Relaxed point defects in MgBeS2 (I-42d)

Each is one defect in a periodic cell, named by the atoms that it adds and removes. Nearby atoms may have rearranged, and its site needn't be the most stable one. Unless it was free, the lattice is the bulk crystal's, which may come from another functional.

One S vacancy (Be12Mg12S23, charge -4), loosely relaxed in r2SCAN:
47
Lattice="2.6804 -8.0412 -5.0527 2.6804 8.0412 -5.0527 8.0412 -2.6804 5.0527" pbc="T T T"
Mg 5.268 -2.671 -7.525
S 3.893 -4.235 -6.36
S 4.052 1.051 -6.354
S 6.572 -1.136 -6.227
Mg 8.009 -2.629 -5.069
Be 5.266 -0.062 -5.04
Mg 2.706 -7.816 -4.881
Be 6.003 -5.809 -4.264
S 11.768 -4.041 -3.851
S 6.39 1.353 -3.806
S 4.189 4.05 -3.825
S 6.485 -3.868 -3.658
S 9.666 -1.39 -3.746
S 4.154 -1.325 -3.721
Mg 3.368 -5.96 -2.875
Be 5.944 -7.277 -2.835
Mg 7.962 -5.524 -2.589
Mg 7.989 -0.01 -2.582
Be 5.285 2.692 -2.564
Be 10.734 -2.747 -2.508
Mg 2.589 0.05 -2.485
Be 5.274 -2.612 -2.428
S 9.345 -9.179 -1.42
S 9.326 -3.819 -1.28
S 3.916 -3.73 -1.292
S 1.206 -1.526 -1.26
S 9.351 1.589 -1.336
S 3.927 1.677 -1.304
S 6.657 3.788 -1.303
S 6.599 -1.476 -1.186
S 6.891 -7.009 -0.988
Mg 5.263 -5.449 -0.243
Be 7.975 -2.684 -0.058
Mg 10.754 -0.023 -0.111
Mg 10.652 -5.424 0.029
Be 2.59 -2.62 -0.05
Be 8.041 2.691 -0.044
Be 8.254 -8.128 0.114
Mg 5.136 0.219 0.2
S 6.884 -4.067 1.16
S 9.111 -1.333 1.179
S 7.026 1.351 1.18
S 3.617 -1.314 1.276
S 9.248 -6.793 1.415
Mg 5.287 -2.676 2.389
Be 8.045 -5.376 2.452
Be 8.035 0.041 2.483

One S vacancy (Be12Mg12S23, charge -3, atomic moments summing to 0.3 μB), loosely relaxed in r2SCAN:
47
Lattice="2.6804 -8.0412 -5.0527 2.6804 8.0412 -5.0527 8.0412 -2.6804 5.0527" pbc="T T T"
Mg 5.269 -2.69 -7.518
S 3.911 -4.256 -6.339
S 6.576 -1.128 -6.261
S 4.024 1.067 -6.336
Mg 7.988 -2.634 -5.079
Be 5.271 -0.08 -5.058
Mg 7.991 2.664 -5.084
Be 5.303 5.364 -5.092
Be 10.815 -0.019 -4.968
Mg 2.762 -7.81 -4.831
Be 5.988 -5.863 -4.386
S 11.795 -4.012 -3.838
S 9.631 -1.366 -3.758
S 6.383 1.339 -3.799
S 4.211 4.041 -3.813
S 6.462 -3.92 -3.71
S 4.162 -1.353 -3.737
Be 5.968 -7.399 -3.002
Mg 3.134 -5.778 -2.87
Mg 7.947 -5.521 -2.627
Be 5.304 2.691 -2.56
Be 5.294 -2.661 -2.469
Be 10.718 -2.723 -2.515
Mg 2.608 0.037 -2.519
Mg 7.979 -0.013 -2.548
S 9.356 -9.129 -1.331
S 3.95 -3.827 -1.311
S 9.311 -3.813 -1.299
S 3.959 1.639 -1.338
S 9.361 1.595 -1.317
S 6.668 3.787 -1.289
S 1.267 -1.516 -1.21
S 6.598 -1.519 -1.203
S 6.753 -6.966 -1.073
Be 7.991 -2.676 -0.054
Mg 10.737 -0.014 -0.07
Mg 10.653 -5.407 -0.015
Be 8.056 2.707 -0.033
Mg 5.193 0.185 0.142
S 6.931 -4.028 1.241
S 9.099 -1.332 1.198
S 7.034 1.357 1.188
S 3.696 -1.371 1.25
S 9.204 -6.758 1.38
Be 8.064 -5.359 2.517
Mg 5.332 -2.656 2.491
Be 8.036 0.056 2.504

One S vacancy (Be12Mg12S23, charge +1, atomic moments summing to 0.2 μB), relaxed in r2SCAN:
47
Lattice="2.6804 -8.0412 -5.0527 2.6804 8.0412 -5.0527 8.0412 -2.6804 5.0527" pbc="T T T"
Mg 5.346 -2.668 -7.648
Be 8.248 -0.313 -7.298
S 4 -4.25 -6.338
S 6.69 -1.133 -6.289
S 4.053 1.072 -6.34
Be 5.539 -5.085 -5.319
Be 5.329 5.337 -5.066
Mg 8.053 -2.715 -4.984
Be 5.351 0.011 -5.032
Be 10.743 0.012 -5.019
Mg 8.01 2.695 -5.03
Mg 2.709 -7.939 -4.943
S 6.395 -4.066 -3.771
S 11.795 -3.998 -3.809
S 4.261 -1.331 -3.792
S 9.646 -1.329 -3.781
S 6.438 1.332 -3.777
S 4.272 4.01 -3.797
Mg 2.705 -5.426 -2.634
Mg 8.046 -5.393 -2.532
Be 5.311 -2.672 -2.521
Be 10.722 -2.683 -2.528
Mg 2.639 -0.001 -2.55
Mg 8.041 0.002 -2.512
Be 5.369 2.686 -2.544
Be 10.715 2.714 -2.499
Mg 8.071 5.35 -2.498
S 3.981 -3.798 -1.299
S 9.358 -3.76 -1.288
S 6.668 -1.602 -1.277
S 3.995 1.592 -1.273
S 9.382 1.611 -1.264
S 6.684 3.768 -1.26
S 9.397 -9.102 -1.248
S 6.68 -6.962 -1.245
S 1.319 -1.536 -1.2
Mg 10.7 -5.328 -0.002
Be 8.02 -2.679 -0.022
Mg 5.365 0.009 0.004
Mg 10.736 -0.006 -0.041
Be 8.042 2.683 -0.014
S 9.118 -1.334 1.226
S 9.13 -6.675 1.28
S 6.956 -4.018 1.256
S 3.753 -1.339 1.269
S 6.962 1.338 1.254
Be 8.038 -0.019 2.491

One S vacancy (Be24Mg24S47), relaxed in r2SCAN:
95
Lattice="-8.0412 -8.0412 -5.0527 8.0412 -8.0412 -5.0527 5.3608 -5.3608 10.1054" pbc="T T T"
Mg 0.256 -15.877 -9.89
Mg 0.251 -13.594 -7.813
S 1.318 -11.858 -6.366
S 1.329 -17.194 -6.303
S -4.018 -11.798 -6.308
Be -0.011 -16.068 -5.053
Mg -2.632 -13.413 -5.106
Be 0 -10.755 -5.075
Be 5.388 -10.697 -5.051
Mg 2.668 -13.375 -5.034
Mg 2.695 -8.043 -5.05
S 4.273 -17.429 -3.792
S 1.088 -14.746 -3.781
S -1.082 -12.068 -3.787
S 4.294 -12.045 -3.787
S 1.089 -9.401 -3.808
S -4.314 -9.344 -3.79
S 6.506 -9.337 -3.837
S -1.082 -6.702 -3.787
S 4.295 -6.705 -3.788
Mg 8.024 -10.729 -2.555
Mg 2.683 -16.086 -2.516
Be 0.001 -13.406 -2.522
Be 5.368 -13.396 -2.527
Mg -2.691 -10.728 -2.544
Mg 2.695 -10.71 -2.52
Be 0.006 -8.056 -2.539
Be 5.413 -8.046 -2.544
Mg -2.683 -5.37 -2.526
Mg 2.697 -5.364 -2.528
Be -5.339 -8.146 -2.427
S -1.334 -14.493 -1.255
S 4.026 -14.479 -1.263
S 1.346 -12.315 -1.263
S 6.711 -12.323 -1.255
S -1.354 -9.125 -1.278
S 4.052 -9.122 -1.268
S -4.065 -6.954 -1.272
S 1.35 -6.974 -1.276
S 6.769 -6.944 -1.315
S -1.343 -3.762 -1.273
S 4.082 -19.861 -1.219
Be 2.726 -18.766 0.016
Mg 5.341 -16.08 0.025
Be 2.683 -13.401 0.004
Be 8.054 -13.406 0.014
Mg -0.003 -10.718 -0.007
Mg 5.365 -10.726 0.01
Be -2.692 -8.047 -0.007
Be 2.702 -8.043 -0.008
Mg 0.009 -5.364 -0.026
Be 2.662 -2.678 -0.013
S -1.603 -6.694 1.241
S 3.789 -6.696 1.241
S 3.818 -17.468 1.304
S 1.613 -14.757 1.262
S 6.958 -14.744 1.273
S -1.594 -12.062 1.257
S 3.756 -12.062 1.283
S 9.14 -12.085 1.299
S 1.6 -9.381 1.259
S 6.961 -9.379 1.269
S 1.599 -4.03 1.255
Be 2.705 -16.109 2.524
Be 8.021 -16.098 2.54
Mg -0.008 -13.43 2.513
Mg 5.366 -13.4 2.543
Be -2.692 -10.737 2.528
Be 2.664 -10.719 2.542
Be 8.052 -10.722 2.536
Mg 0.002 -8.027 2.507
Mg 5.356 -8.042 2.534
Be 2.693 -5.371 2.514
Mg 10.769 -13.406 2.59
S 4.019 -15.004 3.797
S 9.38 -15.016 3.787
S 1.291 -11.815 3.812
S 6.705 -11.796 3.805
S 9.404 -9.654 3.8
S -1.355 -9.618 3.776
S 4.005 -9.637 3.808
S 1.344 -6.449 3.786
S 4.024 -4.284 3.782
Be -0.024 -10.663 4.993
Mg 2.681 -13.396 5.053
Be 5.364 -10.709 5.067
Mg 8.054 -8.056 5.052
Mg 2.661 -8.045 5.076
Be 5.362 -5.366 5.052
Mg 2.68 -2.716 5.074
S 1.038 -9.429 6.321
S 6.449 -9.366 6.338
S 4.275 -6.702 6.316
Be 5.363 -8.012 7.602
S 6.683 -6.91 8.894
